Relaxed crystal structures

Ga4Sb3As (P-43m), relaxed in r2SCAN+rVV10:
{"group": "P-43m", "cell": {"a": 5.993}, "sites": [["Ga", "4e", 0.241, 0.241, 0.241], ["Sb", "3c", 0, 0.5, 0.5], ["As", "1a", 0, 0, 0]]}

Ga4SnSb2Te (I-42m), relaxed in r2SCAN+rVV10:
{"group": "I-42m", "cell": {"a": 6.131, "c": 12.32}, "sites": [["Ga", "8i", 0.2408, 0.2408, 0.1265], ["Sn", "2a", 0, 0, 0], ["Sb", "4d", 0, 0.5, 0.25], ["Te", "2b", 0, 0, 0.5]]}

CdGaSbTe (R3m), relaxed in PBEsol:
{"group": "R3m", "cell": {"a": 4.42, "c": 22.136}, "sites": [["Cd", "3a", 0, 0, 0], ["Ga", "3a", 0, 0, 0.495], ["Sb", "3a", 0, 0, 0.1251], ["Te", "3a", 0, 0, 0.6154]]}

Ga4GeSb2Te (I-42m), relaxed in r2SCAN+rVV10:
{"group": "I-42m", "cell": {"a": 6.022, "c": 12.047}, "sites": [["Ga", "8i", 0.228, 0.228, 0.1223], ["Ge", "2a", 0, 0, 0], ["Sb", "4d", 0, 0.5, 0.25], ["Te", "2b", 0, 0, 0.5]]}

GaAlSb2 (R3m), relaxed in r2SCAN+rVV10:
{"group": "R3m", "cell": {"a": 4.338, "c": 21.234}, "sites": [["Ga", "3a", 0, 0, 0], ["Al", "3a", 0, 0, 0.4997], ["Sb", "3a", 0, 0, 0.1246], ["Sb", "3a", 0, 0, 0.6253]]}
